Relaxed structures from a DFT study of these cases:
- pinacolborane adsorbed on methylated amorphous SiO2 (a model of SiOCH), with 2.8 Si-CH3 and 1.4 OH per nm²
- the reaction O-H* + HBpin → O-B(pin)* + H2 (HBpin = pinacolborane) on methylated amorphous SiO2 (a model of SiOCH), with 2.8 Si-CH3 and 1.4 OH per nm²

They can include metastable forms and reference structures, such as a clean host or a free molecule. Learned potentials proposed many of the starting structures, and made any amorphous part.

A slab (BC10H33O58Si29), relaxed in r2SCAN+rVV10 with the first 34 atoms held:
131
Lattice="12.0481 0 0 -0.1842 12.0409 0 0 0 32.5" pbc="T T F"
H 6.495 8.504 6
H 1.397 2.37 6.221
H 5.891 4.253 6.189
H 11.44 11.547 6.236
O 0.269 11.59 6.618
O 0.771 2.226 6.933
O 8.161 3.645 7.092
H 10.634 4.226 7.212
Si 6.606 3.958 7.436
Si 6.571 8.685 7.449
Si 0.771 0.764 7.654
O 7.192 10.182 7.744
H 2.94 4.14 7.884
Si 9.444 3.98 8.027
O 5.941 2.668 8.148
O 7.549 7.546 8.092
O 5.076 8.57 8.086
O 2.237 0.405 8.21
O 6.488 5.182 8.481
O 9.145 0.083 8.704
O 11.695 0.874 8.784
O 9.067 5.368 8.81
O 3.884 10.753 8.875
O 9.703 2.679 8.951
Si 7.654 6.183 8.968
Si 7.948 10.878 9
Si 3.326 0.06 9.346
Si 10.2 1.178 9.301
Si 4.285 9.267 9.312
O 8.806 9.659 9.647
O 2.968 8.441 9.835
O 6.863 11.426 10.101
O 5.329 9.28 10.562
O 2.308 11.819 10.685
Si 3.011 4.297 9.332
O 3.008 5.892 9.469
O 4.474 1.164 9.663
Si 5.366 2.516 9.67
O 4.381 3.745 9.99
O 1.799 3.598 10.155
O 7.304 6.467 10.515
Si 2.85 7.023 10.58
O 6.538 2.635 10.806
O 10.322 1.083 10.903
Si 9.205 9.482 11.213
O 1.41 6.792 11.293
O 10.685 10.023 11.48
O 11.727 3.249 11.552
O 4.137 7.03 11.581
Si 1.297 3.312 11.671
O 9.017 7.969 11.721
Si 7.095 11.467 11.713
Si 10.468 2.318 11.94
O 9.043 3.15 11.883
Si 4.967 8.401 11.917
Si 7.576 2.415 12.036
Si 7.671 7.094 11.951
Si 2.006 0.294 12.133
O 7.927 0.85 12.056
O 8.182 10.357 12.097
O 1.972 1.929 12.221
O 0.315 11.832 12.329
O 6.407 7.969 12.519
O 1.681 4.572 12.65
O 5.866 11.263 12.742
Si 1.155 6.121 12.755
Si 11.441 10.601 12.785
O 3.969 9.247 12.862
O 7.994 5.962 13.032
O 11.691 6.132 13.349
O 0.291 9.354 13.279
O 2.736 11.617 13.263
O 10.764 1.795 13.424
O 7.056 2.758 13.535
H 9.218 3.888 13.731
O 1.929 7.163 13.751
O 10.418 11.226 13.893
Si 3.347 10.275 13.953
Si 1.135 8.475 14.35
Si 5.966 11.246 14.405
Si 10.31 0.681 14.517
O 9.166 4.274 14.616
Si 8.496 5.765 14.571
H 7.041 9.112 14.741
H 8.273 10.367 14.716
O 8.751 0.988 14.798
O 6.203 0.729 14.93
Si 7.371 1.856 14.898
Si 11.293 6.484 14.929
O 2.268 9.492 14.887
O 4.53 10.707 14.94
O 9.702 6.805 14.955
C 7.27 10.131 15.058
H 6.228 5.444 15.433
O 0.052 7.856 15.379
H 2.302 2.403 15.567
H 11.41 4.168 15.737
C 7.097 6.035 15.728
H 6.81 7.088 15.706
H 3.675 1.304 15.779
O 11.081 0.877 15.907
H 0.877 5.05 16.027
C 11.835 5.124 16.043
H 11.976 0.53 16.082
H 7.251 10.163 16.151
C 2.996 1.98 16.297
C 7.26 2.755 16.493
H 6.338 3.332 16.569
H 3.578 2.801 16.721
H 8.109 3.409 16.667
O 1.506 0.137 16.78
H 7.358 5.785 16.756
H 11.536 5.324 17.075
H 4.175 11.577 17.068
H 0.475 2.513 17.187
H 7.244 1.994 17.277
C 2.218 1.277 17.39
H 0.695 10.167 17.564
B 1.342 11.153 17.697
H 5.091 0.98 17.777
C 4.448 0.123 17.98
C 1.154 2.192 17.975
H 1.607 3.078 18.42
C 3.088 0.57 18.485
H 0.567 1.678 18.738
H 4.736 11.547 18.746
O 2.142 11.394 18.765
H 3.731 2.305 19.59
C 3.233 1.351 19.776
H 2.27 1.544 20.243
H 3.845 0.78 20.475

A slab (BC10H33O58Si29), relaxed in r2SCAN+rVV10 with the first 34 atoms held:
131
Lattice="12.0481 0 0 -0.1842 12.0409 0 0 0 32.5" pbc="T T F"
H 6.495 8.504 6
H 1.397 2.37 6.221
H 5.891 4.253 6.189
H 11.44 11.547 6.236
O 0.269 11.59 6.618
O 0.771 2.226 6.933
O 8.161 3.645 7.092
H 10.634 4.226 7.212
Si 6.606 3.958 7.436
Si 6.571 8.685 7.449
Si 0.771 0.764 7.654
O 7.192 10.182 7.744
H 2.94 4.14 7.884
Si 9.444 3.98 8.027
O 5.941 2.668 8.148
O 7.549 7.546 8.092
O 5.076 8.57 8.086
O 2.237 0.405 8.21
O 6.488 5.182 8.481
O 9.145 0.083 8.704
O 11.695 0.874 8.784
O 9.067 5.368 8.81
O 3.884 10.753 8.875
O 9.703 2.679 8.951
Si 7.654 6.183 8.968
Si 7.948 10.878 9
Si 3.326 0.06 9.346
Si 10.2 1.178 9.301
Si 4.285 9.267 9.312
O 8.806 9.659 9.647
O 2.968 8.441 9.835
O 6.863 11.426 10.101
O 5.329 9.28 10.562
O 2.308 11.819 10.685
Si 3.017 4.302 9.332
O 3.021 5.896 9.471
O 4.475 1.163 9.664
Si 5.37 2.514 9.672
O 4.383 3.743 9.991
O 1.799 3.614 10.155
O 7.301 6.468 10.512
Si 2.853 7.025 10.584
O 6.539 2.633 10.816
O 10.331 1.087 10.904
Si 9.205 9.478 11.21
O 1.414 6.788 11.298
O 10.689 10.016 11.457
O 11.731 3.256 11.554
O 4.136 7.038 11.59
Si 1.301 3.32 11.67
O 9.021 7.964 11.718
Si 7.098 11.469 11.716
Si 10.478 2.32 11.944
O 9.053 3.15 11.888
Si 7.673 7.093 11.947
Si 4.974 8.404 11.921
O 7.945 0.849 12.048
Si 7.586 2.412 12.041
Si 2.003 0.295 12.126
O 8.176 10.347 12.094
O 1.977 1.93 12.202
O 0.311 11.84 12.329
O 6.414 7.971 12.517
O 1.685 4.573 12.658
Si 1.158 6.123 12.763
Si 11.439 10.597 12.763
O 5.873 11.294 12.759
O 3.997 9.254 12.883
O 7.985 5.953 13.022
O 2.737 11.61 13.245
O 0.305 9.358 13.253
O 10.784 1.8 13.431
O 11.694 6.135 13.358
O 7.08 2.748 13.548
H 9.235 3.91 13.707
O 1.93 7.169 13.756
O 10.383 11.208 13.842
Si 3.356 10.286 13.959
Si 1.136 8.489 14.341
Si 5.964 11.268 14.425
Si 10.338 0.655 14.496
O 9.199 4.294 14.594
Si 8.497 5.771 14.559
H 7.015 9.118 14.728
H 8.26 10.36 14.725
O 8.783 0.972 14.798
H 1.586 1.354 14.865
Si 7.414 1.856 14.914
Si 11.276 6.515 14.926
O 9.684 6.837 14.927
O 2.268 9.504 14.882
O 6.228 0.746 14.97
O 4.518 10.753 14.956
H 3.32 1.623 15.056
H 2.193 2.993 15.114
C 7.253 10.129 15.063
C 2.333 1.949 15.39
H 6.244 5.398 15.44
O 0.038 7.888 15.364
C 7.097 6.016 15.722
H 6.78 7.06 15.686
O 11.235 0.655 15.82
H 11.434 4.206 15.767
H 0.834 5.156 16.136
C 11.792 5.184 16.082
H 7.234 10.143 16.155
H 11.61 1.409 16.307
H 4.246 3.654 16.263
C 7.387 2.758 16.51
H 6.504 3.382 16.635
H 8.276 3.368 16.648
H 1.174 11.798 16.662
H 2.761 4.453 16.789
H 7.371 5.789 16.753
C 2.176 1.724 16.876
H 2.926 11.814 16.896
C 3.608 3.854 17.124
H 11.423 5.38 17.092
C 2.173 0.239 17.201
H 7.365 1.996 17.294
O 0.855 2.248 17.277
H 4.915 1.378 17.454
C 3.148 2.558 17.775
H 4.17 4.44 17.852
H 2.026 0.069 18.269
C 4.336 1.774 18.291
B 1.009 2.828 18.508
H 4.022 0.944 18.921
H 4.981 2.428 18.878
O 2.302 2.935 18.907
H 0.089 3.201 19.16

A slab (BC10H33O58Si29), relaxed in r2SCAN+rVV10 with the first 34 atoms held:
131
Lattice="12.0481 0 0 -0.1842 12.0409 0 0 0 32.5" pbc="T T F"
H 6.495 8.504 6
H 1.397 2.37 6.221
H 5.891 4.253 6.189
H 11.44 11.547 6.236
O 0.269 11.59 6.618
O 0.771 2.226 6.933
O 8.161 3.645 7.092
H 10.634 4.226 7.212
Si 6.606 3.958 7.436
Si 6.571 8.685 7.449
Si 0.771 0.764 7.654
O 7.192 10.182 7.744
H 2.94 4.14 7.884
Si 9.444 3.98 8.027
O 5.941 2.668 8.148
O 7.549 7.546 8.092
O 5.076 8.57 8.086
O 2.237 0.405 8.21
O 6.488 5.182 8.481
O 9.145 0.083 8.704
O 11.695 0.874 8.784
O 9.067 5.368 8.81
O 3.884 10.753 8.875
O 9.703 2.679 8.951
Si 7.654 6.183 8.968
Si 7.948 10.878 9
Si 3.326 0.06 9.346
Si 10.2 1.178 9.301
Si 4.285 9.267 9.312
O 8.806 9.659 9.647
O 2.968 8.441 9.835
O 6.863 11.426 10.101
O 5.329 9.28 10.562
O 2.308 11.819 10.685
Si 3.017 4.299 9.33
O 3.017 5.894 9.467
O 4.472 1.164 9.661
Si 5.366 2.514 9.67
O 4.385 3.746 9.989
O 1.805 3.597 10.149
O 7.307 6.462 10.516
Si 2.849 7.023 10.58
O 6.529 2.62 10.816
O 10.326 1.089 10.901
Si 9.197 9.484 11.216
O 1.404 6.787 11.282
O 11.726 3.266 11.53
O 10.668 10.042 11.499
O 4.132 7.033 11.587
Si 1.297 3.316 11.664
O 9.022 7.968 11.716
Si 7.091 11.473 11.715
O 9.033 3.168 11.846
Si 10.459 2.346 11.911
Si 4.973 8.398 11.917
Si 7.582 2.411 12.035
Si 7.68 7.089 11.951
Si 2 0.295 12.131
O 7.948 0.847 12.057
O 8.16 10.344 12.099
O 1.965 1.929 12.214
O 0.309 11.839 12.336
O 6.412 7.96 12.515
O 1.685 4.573 12.642
Si 1.153 6.119 12.747
O 5.86 11.298 12.748
Si 11.428 10.616 12.803
O 3.995 9.256 12.87
O 8.011 5.963 13.034
O 0.271 9.365 13.3
O 2.728 11.614 13.261
O 10.732 1.835 13.4
O 11.695 6.127 13.353
O 7.089 2.746 13.544
O 1.929 7.171 13.728
H 9.223 3.891 13.752
O 10.411 11.255 13.913
Si 3.355 10.279 13.953
Si 1.134 8.473 14.345
Si 5.96 11.263 14.413
Si 10.334 0.728 14.505
O 9.162 4.279 14.635
Si 8.504 5.776 14.578
H 7.049 9.123 14.675
H 8.266 10.391 14.727
O 8.78 0.991 14.861
Si 7.394 1.864 14.922
Si 11.307 6.47 14.939
O 2.278 9.481 14.873
O 6.226 0.737 14.959
O 9.716 6.806 14.96
C 7.259 10.129 15.041
O 4.521 10.737 14.951
H 6.215 5.512 15.402
O 0.067 7.846 15.385
H 3.275 1.429 15.649
O 11.32 1.052 15.727
H 1.58 1.967 15.685
H 11.464 4.145 15.73
C 7.096 6.071 15.72
H 6.842 7.132 15.705
H 2.892 3.138 15.887
C 2.57 2.12 16.117
H 0.889 5.063 16.083
C 11.847 5.113 16.052
H 7.221 10.113 16.133
H 1.387 11.768 16.153
C 7.262 2.795 16.496
H 6.396 3.456 16.498
H 11.406 0.652 16.599
H 8.154 3.376 16.713
H 7.332 5.802 16.75
H 2.86 11.245 16.973
H 11.509 5.292 17.075
C 1.812 11.511 17.121
H 7.117 2.063 17.294
H 1.293 10.631 17.506
C 2.551 1.946 17.63
H 4.622 1.417 17.854
H 4.3 3.153 17.851
C 1.877 0.614 18.099
O 0.461 0.999 18.211
C 3.932 2.189 18.201
O 1.641 2.961 18.166
B 0.439 2.362 18.359
H 11.497 2.955 18.641
H 3.927 2.201 19.29
C 2.304 0.18 19.493
H 3.151 11.866 19.495
H 1.473 11.407 19.822
H 2.214 0.999 20.208

A slab (BC10H33O58Si29), relaxed in r2SCAN+rVV10 with the first 34 atoms held:
131
Lattice="12.0481 0 0 -0.1842 12.0409 0 0 0 32.5" pbc="T T F"
H 6.495 8.504 6
H 1.397 2.37 6.221
H 5.891 4.253 6.189
H 11.44 11.547 6.236
O 0.269 11.59 6.618
O 0.771 2.226 6.933
O 8.161 3.645 7.092
H 10.634 4.226 7.212
Si 6.606 3.958 7.436
Si 6.571 8.685 7.449
Si 0.771 0.764 7.654
O 7.192 10.182 7.744
H 2.94 4.14 7.884
Si 9.444 3.98 8.027
O 5.941 2.668 8.148
O 7.549 7.546 8.092
O 5.076 8.57 8.086
O 2.237 0.405 8.21
O 6.488 5.182 8.481
O 9.145 0.083 8.704
O 11.695 0.874 8.784
O 9.067 5.368 8.81
O 3.884 10.753 8.875
O 9.703 2.679 8.951
Si 7.654 6.183 8.968
Si 7.948 10.878 9
Si 3.326 0.06 9.346
Si 10.2 1.178 9.301
Si 4.285 9.267 9.312
O 8.806 9.659 9.647
O 2.968 8.441 9.835
O 6.863 11.426 10.101
O 5.329 9.28 10.562
O 2.308 11.819 10.685
Si 3.014 4.299 9.329
O 3.014 5.894 9.466
O 4.473 1.163 9.662
Si 5.366 2.515 9.67
O 4.379 3.743 9.99
O 1.795 3.605 10.144
O 7.307 6.464 10.517
Si 2.849 7.023 10.578
O 6.532 2.629 10.813
O 10.324 1.087 10.903
Si 9.2 9.483 11.214
O 1.404 6.794 11.283
O 11.72 3.263 11.536
O 10.675 10.037 11.485
O 4.134 7.031 11.582
Si 1.29 3.318 11.658
O 9.019 7.969 11.72
Si 7.091 11.468 11.714
Si 10.463 2.332 11.93
O 9.035 3.154 11.877
Si 4.967 8.4 11.916
Si 7.573 2.41 12.041
Si 7.674 7.092 11.953
Si 2.004 0.296 12.13
O 7.933 0.846 12.056
O 8.17 10.348 12.098
O 1.96 1.931 12.198
O 0.317 11.833 12.337
O 6.406 7.964 12.518
O 1.678 4.576 12.638
Si 1.152 6.124 12.745
O 5.861 11.273 12.745
Si 11.427 10.613 12.793
O 3.971 9.252 12.86
O 8.003 5.966 13.037
O 11.691 6.133 13.347
O 0.264 9.357 13.292
O 2.738 11.625 13.264
O 10.766 1.821 13.418
O 7.064 2.748 13.544
H 9.213 3.879 13.734
O 1.925 7.172 13.736
O 10.407 11.253 13.893
Si 3.35 10.28 13.95
Si 1.128 8.478 14.344
Si 5.964 11.245 14.409
Si 10.319 0.713 14.517
O 9.178 4.272 14.617
Si 8.502 5.76 14.576
H 2.694 2.729 14.651
H 7.052 9.109 14.713
H 8.273 10.375 14.713
O 8.759 0.989 14.818
O 6.21 0.722 14.948
Si 7.373 1.855 14.915
Si 11.302 6.475 14.93
O 2.259 9.501 14.877
O 4.529 10.705 14.945
O 9.711 6.794 14.97
C 7.27 10.125 15.047
H 6.239 5.417 15.448
O 0.059 7.847 15.383
H 11.452 4.151 15.746
C 7.098 6.027 15.73
H 6.795 7.075 15.688
B 2.685 2.384 15.785
O 11.124 0.911 15.891
H 0.027 1.124 15.906
H 0.911 5.06 15.998
C 11.867 5.116 16.037
H 7.249 10.14 16.14
O 1.702 1.583 16.314
C 7.249 2.759 16.504
H 6.3 3.291 16.578
O 3.626 2.755 16.692
H 8.077 3.441 16.672
H 7.363 5.8 16.763
H 3.481 11.907 16.862
H 11.585 5.321 17.073
H 1.892 11.174 17.081
H 7.261 1.998 17.288
C 2.611 11.868 17.518
C 2.145 1.191 17.665
C 3.16 2.329 18.01
H 1.635 3.87 18.074
H 0.287 0.3 18.26
H 4.93 1.12 18.29
H 0.352 2.038 18.545
H 2.92 11.475 18.487
C 0.934 1.119 18.572
C 2.505 3.546 18.647
H 3.226 4.363 18.665
C 4.358 1.879 18.819
H 5.01 2.731 19.009
H 1.252 0.932 19.6
H 2.19 3.336 19.67
H 4.037 1.474 19.781

A slab (BC10H33O58Si29), relaxed in r2SCAN+rVV10 with the first 34 atoms held:
131
Lattice="12.0481 0 0 -0.1842 12.0409 0 0 0 32.5" pbc="T T F"
H 6.495 8.504 6
H 1.397 2.37 6.221
H 5.891 4.253 6.189
H 11.44 11.547 6.236
O 0.269 11.59 6.618
O 0.771 2.226 6.933
O 8.161 3.645 7.092
H 10.634 4.226 7.212
Si 6.606 3.958 7.436
Si 6.571 8.685 7.449
Si 0.771 0.764 7.654
O 7.192 10.182 7.744
H 2.94 4.14 7.884
Si 9.444 3.98 8.027
O 5.941 2.668 8.148
O 7.549 7.546 8.092
O 5.076 8.57 8.086
O 2.237 0.405 8.21
O 6.488 5.182 8.481
O 9.145 0.083 8.704
O 11.695 0.874 8.784
O 9.067 5.368 8.81
O 3.884 10.753 8.875
O 9.703 2.679 8.951
Si 7.654 6.183 8.968
Si 7.948 10.878 9
Si 3.326 0.06 9.346
Si 10.2 1.178 9.301
Si 4.285 9.267 9.312
O 8.806 9.659 9.647
O 2.968 8.441 9.835
O 6.863 11.426 10.101
O 5.329 9.28 10.562
O 2.308 11.819 10.685
Si 3.015 4.3 9.333
O 3.015 5.894 9.472
O 4.474 1.163 9.663
Si 5.368 2.515 9.671
O 4.383 3.744 9.99
O 1.802 3.607 10.16
O 7.299 6.469 10.513
Si 2.853 7.025 10.585
O 6.537 2.63 10.814
O 10.323 1.082 10.903
Si 9.207 9.474 11.209
O 1.415 6.794 11.301
O 10.694 10.006 11.458
O 11.728 3.252 11.551
O 4.137 7.037 11.588
Si 1.299 3.318 11.675
O 9.014 7.964 11.722
Si 7.099 11.464 11.713
Si 10.47 2.321 11.933
O 9.046 3.149 11.877
Si 4.967 8.408 11.922
Si 7.58 2.412 12.041
Si 7.665 7.092 11.951
Si 2.005 0.297 12.131
O 7.932 0.847 12.062
O 8.192 10.357 12.094
O 1.971 1.931 12.219
O 0.312 11.836 12.315
O 6.408 7.976 12.519
O 1.673 4.575 12.66
O 5.871 11.257 12.744
Si 1.153 6.126 12.763
Si 11.454 10.588 12.756
O 3.974 9.254 12.872
O 7.973 5.951 13.026
O 0.319 9.352 13.244
O 11.684 6.15 13.342
O 2.731 11.621 13.263
O 10.768 1.791 13.419
O 7.085 2.756 13.547
H 9.223 3.904 13.714
O 1.927 7.162 13.764
O 10.412 11.199 13.856
Si 3.349 10.285 13.962
Si 1.137 8.484 14.345
Si 5.969 11.24 14.408
Si 10.323 0.645 14.476
O 9.193 4.29 14.6
Si 8.483 5.766 14.564
H 8.267 10.333 14.702
O 8.783 0.975 14.817
H 7.021 9.095 14.756
O 6.234 0.725 14.925
Si 7.398 1.853 14.909
Si 11.265 6.52 14.913
O 9.672 6.836 14.924
O 2.265 9.502 14.89
O 4.527 10.728 14.95
H 3.317 2.013 15.117
C 7.264 10.114 15.059
O 0.025 7.891 15.358
H 6.247 5.348 15.472
H 1.978 3.067 15.587
H 11.459 4.204 15.652
C 7.087 5.993 15.732
H 6.742 7.028 15.689
O 11.245 0.699 15.807
H 1.876 1.32 15.876
C 2.548 2.181 15.873
C 11.782 5.168 16.044
H 0.819 5.166 16.163
H 7.259 10.157 16.151
H 11.137 1.445 16.399
C 7.328 2.73 16.513
H 6.397 3.282 16.635
H 4.673 0.862 16.745
H 8.176 3.391 16.668
H 7.374 5.784 16.763
H 11.357 5.301 17.041
O 4.14 3.502 17.075
C 3.226 2.364 17.223
H 7.343 1.953 17.283
H 0.412 2.808 17.271
H 3.901 5.708 17.414
B 3.488 4.601 17.55
C 4.028 1.13 17.58
H 3.357 0.288 17.767
H 0.765 1.328 18.195
C 0.828 2.418 18.199
O 2.321 4.318 18.196
C 2.266 2.866 18.351
H 4.644 1.291 18.463
H 0.232 2.799 19.03
C 2.774 2.565 19.754
H 3.811 2.882 19.873
H 2.706 1.5 19.98
H 2.165 3.112 20.473

A slab (BC10H33O58Si29), relaxed in r2SCAN+rVV10 with the first 34 atoms held:
131
Lattice="12.0481 0 0 -0.1842 12.0409 0 0 0 32.5" pbc="T T F"
H 6.495 8.504 6
H 1.397 2.37 6.221
H 5.891 4.253 6.189
H 11.44 11.547 6.236
O 0.269 11.59 6.618
O 0.771 2.226 6.933
O 8.161 3.645 7.092
H 10.634 4.226 7.212
Si 6.606 3.958 7.436
Si 6.571 8.685 7.449
Si 0.771 0.764 7.654
O 7.192 10.182 7.744
H 2.94 4.14 7.884
Si 9.444 3.98 8.027
O 5.941 2.668 8.148
O 7.549 7.546 8.092
O 5.076 8.57 8.086
O 2.237 0.405 8.21
O 6.488 5.182 8.481
O 9.145 0.083 8.704
O 11.695 0.874 8.784
O 9.067 5.368 8.81
O 3.884 10.753 8.875
O 9.703 2.679 8.951
Si 7.654 6.183 8.968
Si 7.948 10.878 9
Si 3.326 0.06 9.346
Si 10.2 1.178 9.301
Si 4.285 9.267 9.312
O 8.806 9.659 9.647
O 2.968 8.441 9.835
O 6.863 11.426 10.101
O 5.329 9.28 10.562
O 2.308 11.819 10.685
Si 3.019 4.3 9.332
O 3.014 5.895 9.47
O 4.474 1.164 9.663
Si 5.371 2.513 9.673
O 4.387 3.745 9.991
O 1.805 3.606 10.155
O 7.302 6.465 10.513
Si 2.85 7.024 10.583
O 6.537 2.624 10.82
O 10.33 1.088 10.904
Si 9.204 9.476 11.211
O 1.413 6.791 11.3
O 11.729 3.261 11.544
O 10.684 10.022 11.465
O 4.138 7.033 11.583
Si 1.3 3.32 11.669
O 9.023 7.961 11.716
Si 7.097 11.465 11.716
Si 10.475 2.327 11.937
O 9.048 3.151 11.882
Si 7.675 7.088 11.948
Si 4.975 8.399 11.918
Si 7.586 2.406 12.044
Si 2.003 0.295 12.127
O 7.946 0.842 12.058
O 8.172 10.341 12.094
O 1.97 1.931 12.212
O 0.312 11.839 12.334
O 6.415 7.965 12.516
O 1.683 4.575 12.655
Si 1.157 6.125 12.765
Si 11.434 10.602 12.772
O 5.871 11.283 12.755
O 3.996 9.243 12.883
O 7.986 5.95 13.025
O 2.746 11.605 13.235
O 0.292 9.36 13.264
O 10.782 1.816 13.427
O 11.696 6.134 13.364
O 7.087 2.741 13.553
H 9.234 3.904 13.742
O 1.929 7.174 13.756
O 10.382 11.223 13.852
Si 3.358 10.281 13.953
Si 1.132 8.49 14.345
Si 5.97 11.25 14.42
Si 10.355 0.675 14.503
O 9.184 4.297 14.624
Si 8.494 5.78 14.565
H 7.049 9.106 14.681
H 8.27 10.37 14.745
O 8.805 0.995 14.837
Si 7.416 1.852 14.922
H 2.167 2.236 14.868
Si 11.274 6.514 14.933
O 9.684 6.846 14.919
O 2.266 9.509 14.88
O 6.247 0.726 14.967
O 4.521 10.742 14.953
C 7.26 10.11 15.052
H 3.511 1.217 15.393
O 0.041 7.884 15.372
H 1.85 0.603 15.472
H 6.241 5.423 15.458
C 2.473 1.486 15.601
H 11.524 4.192 15.703
C 7.097 6.042 15.728
H 6.783 7.087 15.682
O 11.286 0.694 15.807
C 11.767 5.178 16.093
H 7.215 10.091 16.143
H 11.717 1.467 16.206
H 0.793 5.224 16.281
H 2.671 4.072 16.353
C 7.315 2.765 16.511
H 6.428 3.394 16.571
H 8.194 3.377 16.695
H 7.376 5.826 16.76
H 4.143 3.249 16.868
C 2.353 2.053 16.992
C 3.084 3.383 17.089
H 11.267 5.291 17.057
H 2.861 11.24 17.078
H 7.242 2.014 17.301
O 0.932 2.329 17.283
H 1.157 11.581 17.43
H 4.835 0.935 17.781
C 2.176 11.662 17.814
C 2.723 1.062 18.136
H 2.985 3.827 18.081
C 4.157 1.159 18.61
B 0.765 2.094 18.627
H 2.246 11.073 18.729
H 4.39 2.148 18.999
O 1.829 1.493 19.216
H 11.82 2.395 19.206
H 4.331 0.428 19.4

A slab (BC10H31O58Si29), relaxed in r2SCAN+rVV10 with the first 34 atoms held:
129
Lattice="12.0481 0 0 -0.1842 12.0409 0 0 0 32.5" pbc="T T F"
H 6.495 8.504 6
H 1.397 2.37 6.221
H 5.891 4.253 6.189
H 11.44 11.547 6.236
O 0.269 11.591 6.618
O 0.771 2.226 6.933
O 8.161 3.645 7.092
H 10.633 4.226 7.212
Si 6.606 3.958 7.436
Si 6.571 8.685 7.449
Si 0.771 0.764 7.654
O 7.192 10.182 7.744
H 2.94 4.14 7.884
Si 9.444 3.98 8.027
O 5.941 2.668 8.148
O 7.549 7.546 8.092
O 5.076 8.57 8.086
O 2.237 0.405 8.21
O 6.488 5.182 8.481
O 9.145 0.083 8.704
O 11.695 0.874 8.784
O 9.067 5.368 8.81
O 3.884 10.753 8.875
O 9.703 2.679 8.951
Si 7.654 6.183 8.968
Si 7.948 10.878 9.001
Si 3.326 0.06 9.347
Si 10.2 1.178 9.301
Si 4.285 9.267 9.312
O 8.806 9.659 9.647
O 2.968 8.441 9.835
O 6.863 11.426 10.101
O 5.329 9.28 10.562
O 2.308 11.819 10.685
Si 3.016 4.298 9.33
O 3.012 5.893 9.468
O 4.473 1.164 9.662
Si 5.366 2.514 9.669
O 4.385 3.746 9.989
O 1.804 3.595 10.149
O 7.307 6.462 10.517
Si 2.848 7.023 10.579
O 6.537 2.627 10.807
O 10.328 1.091 10.904
Si 9.204 9.481 11.211
O 1.405 6.79 11.286
O 11.729 3.267 11.539
O 10.684 10.026 11.473
O 4.135 7.032 11.582
Si 1.301 3.315 11.665
O 9.02 7.968 11.718
Si 7.095 11.466 11.715
Si 10.469 2.341 11.924
O 9.039 3.158 11.87
Si 4.969 8.401 11.917
Si 7.578 2.412 12.034
Si 7.676 7.092 11.953
Si 2.007 0.292 12.134
O 7.936 0.847 12.058
O 8.179 10.351 12.096
O 1.963 1.926 12.213
O 0.32 11.823 12.34
O 6.409 7.965 12.516
O 1.694 4.574 12.64
O 5.867 11.267 12.747
Si 1.161 6.12 12.751
Si 11.43 10.601 12.785
O 3.978 9.249 12.867
O 8.004 5.968 13.04
O 0.252 9.344 13.301
O 2.742 11.618 13.26
O 10.766 1.829 13.416
O 11.703 6.115 13.361
O 7.067 2.757 13.535
H 9.21 3.89 13.74
O 1.932 7.175 13.734
O 10.384 11.248 13.859
Si 3.354 10.279 13.956
Si 1.129 8.474 14.35
Si 5.963 11.246 14.413
Si 10.308 0.7 14.474
O 9.161 4.274 14.625
Si 8.505 5.772 14.579
H 7.06 9.116 14.713
H 8.279 10.382 14.742
O 8.765 1.003 14.82
O 6.216 0.729 14.933
Si 7.371 1.864 14.904
Si 11.309 6.459 14.943
O 2.26 9.498 14.876
O 9.72 6.798 14.965
O 4.53 10.708 14.951
C 7.271 10.129 15.058
H 6.229 5.486 15.436
O 0.079 7.826 15.397
C 7.108 6.057 15.737
H 6.842 7.116 15.723
O 11.195 0.909 15.809
H 11.437 4.137 15.758
H 0.879 5.042 16.084
C 11.836 5.103 16.066
H 7.232 10.133 16.151
C 7.247 2.767 16.495
H 6.346 3.379 16.54
H 8.115 3.387 16.696
H 7.364 5.794 16.763
B 11.404 0.133 16.904
O 11.188 10.804 16.877
H 11.504 5.3 17.089
H 7.167 2.009 17.278
H 1.221 9.288 17.34
H 1.63 10.943 17.801
H 11.129 8.308 17.856
O 11.645 0.666 18.142
C 1.065 10.057 18.095
C 11.625 10.356 18.194
H 9.78 9.258 18.485
C 10.855 9.102 18.552
H 9.176 11.479 18.747
H 1.457 9.691 19.045
C 11.315 11.608 19.085
H 11.103 8.776 19.565
C 9.873 11.642 19.572
H 1.245 11.965 19.883
H 9.855 0.582 20.003
C 0.225 11.824 20.237
H 9.691 10.883 20.334
H 0.114 0.671 20.795
H 0.203 10.97 20.917
